Relaxed surfaces of Pd20Te7 (R-3)

Miller indices refer to the conventional cell with roughly a = 11.9 Å, c = 11.3 Å. A slab's termination, or an adsorbate's site, needn't be the most stable one. Unless it was free, the lattice is the bulk crystal's, which may come from another functional.

A (11-20) slab (40 Pd and 14 Te atoms), relaxed in RPBE:
54
Lattice="7.977 0 0 -2.4505 10.0852 0 0 0 25.9247" pbc="T T F"
Pd 7.619 0.867 7.387
Te 1.062 3.344 7.389
Pd 2.624 5.583 7.578
Te 5.333 6.001 8.036
Pd 4.095 8.364 8.306
Pd -1.023 8.494 8.352
Pd -0.07 5.631 8.629
Pd 2.171 1.273 8.717
Pd 4.478 3.532 8.675
Te 1.51 7.917 8.873
Pd 5.076 0.638 9.104
Pd 7.159 2.855 9.332
Te 7.823 0.063 9.859
Pd 1.924 3.92 9.906
Pd 3.526 6.169 10.11
Pd 6.188 7.025 10.629
Te 3.777 2.049 10.897
Pd 0.241 9.451 10.851
Pd 0.975 6.671 11.332
Pd 3.071 8.829 11.279
Pd 5.227 4.254 11.39
Te -0.093 4.206 11.593
Pd 6.331 1.569 11.806
Pd 1.242 1.77 11.809
Te 4.202 6.758 12.583
Pd 5.637 9.226 12.554
Pd 2.63 4.575 12.685
Pd 4.121 0.468 13.24
Te 0.099 8.37 13.342
Pd -1.336 5.901 13.37
Pd 5.509 3.272 14.116
Pd 0.42 3.473 14.119
Te 6.844 0.836 14.332
Pd 1.524 0.789 14.535
Pd 1.23 6.299 14.646
Pd 3.326 8.457 14.593
Te 2.975 2.993 15.027
Pd 4.061 5.676 15.073
Pd -1.887 8.103 15.295
Pd 0.775 8.959 15.815
Pd 4.828 1.123 16.019
Te -1.071 4.979 16.066
Pd -0.407 2.188 16.593
Pd 1.676 4.405 16.821
Te 2.792 7.211 17.052
Pd 2.274 1.51 17.25
Pd 4.58 3.769 17.207
Pd 4.371 9.497 17.295
Pd 5.324 6.634 17.573
Pd 0.206 6.764 17.619
Te -1.032 9.127 17.889
Pd 1.678 9.544 18.347
Te 5.69 1.698 18.536
Pd -0.867 4.175 18.537

A (11-20) slab with O2H added as an adsorbate (1 H, 2 O, 40 Pd and 14 Te atoms), relaxed in RPBE with the first 27 atoms held:
57
Lattice="7.977 0 0 -2.4505 10.0852 0 0 0 25.9247" pbc="T T F"
Pd 7.619 0.867 6.137
Te 1.062 3.344 6.139
Pd 2.624 5.583 6.328
Te 5.333 6.001 6.786
Pd 4.095 8.364 7.056
Pd -1.023 8.494 7.102
Pd 4.478 3.532 7.425
Pd -0.07 5.631 7.379
Pd 2.171 1.273 7.467
Te 1.51 7.917 7.623
Pd 5.076 0.638 7.854
Pd 7.159 2.855 8.082
Te 7.823 0.063 8.609
Pd 1.924 3.92 8.656
Pd 3.526 6.169 8.86
Pd 6.188 7.025 9.379
Te 3.777 2.049 9.647
Pd 0.241 9.451 9.601
Pd 3.071 8.829 10.029
Pd 5.227 4.254 10.14
Pd 0.975 6.671 10.082
Te -0.093 4.206 10.343
Pd 6.331 1.569 10.556
Pd 1.242 1.77 10.559
Te 4.202 6.758 11.333
Pd 5.637 9.226 11.304
Pd 2.63 4.575 11.435
Pd 3.934 0.618 11.996
Pd -1.241 5.941 12.094
Te 0.082 8.397 12.147
Pd 5.375 3.134 12.847
Pd 0.278 3.453 12.833
Te 6.353 0.139 13.122
Pd 1.39 0.894 13.3
Pd 1.331 6.282 13.413
Pd 4.386 5.739 13.724
Te 2.855 3.093 13.786
Pd 5.734 8.297 13.914
Pd 3.051 8.09 14.707
Pd 0.325 8.974 14.692
Te -0.727 5.1 14.794
Pd 4.349 1.169 14.902
Pd 7.237 1.798 14.903
Pd 2.618 4.967 15.639
Pd 5.206 3.802 15.78
Pd 1.735 1.101 16.189
Pd 5.68 6.75 16.203
Pd 0.639 6.769 16.412
Pd 4.715 9.448 16.544
Pd 0.388 3.661 16.609
Pd 1.853 9.384 17.061
Te 5.798 1.564 17.185
Te 3.231 7.034 17.222
Te -0.8 8.807 17.307
O 1.666 2.597 17.898
O 0.965 2.195 19.141
H 1.69 2.344 19.78

A (11-20) slab with O2H added as an adsorbate (1 H, 2 O, 40 Pd and 14 Te atoms), relaxed in RPBE with the first 27 atoms held:
57
Lattice="7.977 0 0 -2.4505 10.0852 0 0 0 25.9247" pbc="T T F"
Pd 7.619 0.867 6.137
Te 1.062 3.344 6.139
Pd 2.624 5.583 6.328
Te 5.333 6.001 6.786
Pd 4.095 8.364 7.056
Pd -1.023 8.494 7.102
Pd 4.478 3.532 7.425
Pd -0.07 5.631 7.379
Pd 2.171 1.273 7.467
Te 1.51 7.917 7.623
Pd 5.076 0.638 7.854
Pd 7.159 2.855 8.082
Te 7.823 0.063 8.609
Pd 1.924 3.92 8.656
Pd 3.526 6.169 8.86
Pd 6.188 7.025 9.379
Te 3.777 2.049 9.647
Pd 0.241 9.451 9.601
Pd 3.071 8.829 10.029
Pd 5.227 4.254 10.14
Pd 0.975 6.671 10.082
Te -0.093 4.206 10.343
Pd 6.331 1.569 10.556
Pd 1.242 1.77 10.559
Te 4.202 6.758 11.333
Pd 5.637 9.226 11.304
Pd 2.63 4.575 11.435
Pd 4.027 0.469 11.976
Pd -1.362 5.872 12.146
Te 0.098 8.317 12.177
Pd 5.488 3.18 12.884
Pd 0.393 3.498 12.855
Te 6.621 0.562 13.069
Pd 1.398 0.839 13.289
Te 2.934 3 13.735
Pd 1.096 6.184 13.667
Pd 3.939 5.673 13.832
Pd 5.567 8.096 13.81
Pd 2.751 8.481 13.817
Pd 4.458 1.019 14.822
Te -1.048 4.938 14.841
Pd 0.085 8.857 14.776
Pd 7.353 2.066 15.105
Pd 1.882 4.319 15.778
Pd 4.758 3.743 15.86
Te 2.838 7.029 16.044
Pd 1.881 1.2 16.177
Pd 5.443 6.693 16.23
Pd 4.493 9.468 16.152
Pd 0.271 6.622 16.574
Pd 1.677 9.325 17.014
Te 5.671 1.549 17.202
Pd -0.7 3.907 17.209
Te -1.08 8.866 17.22
O 2.176 2.899 17.56
O 1.103 3.206 18.587
H 0.987 2.32 18.982
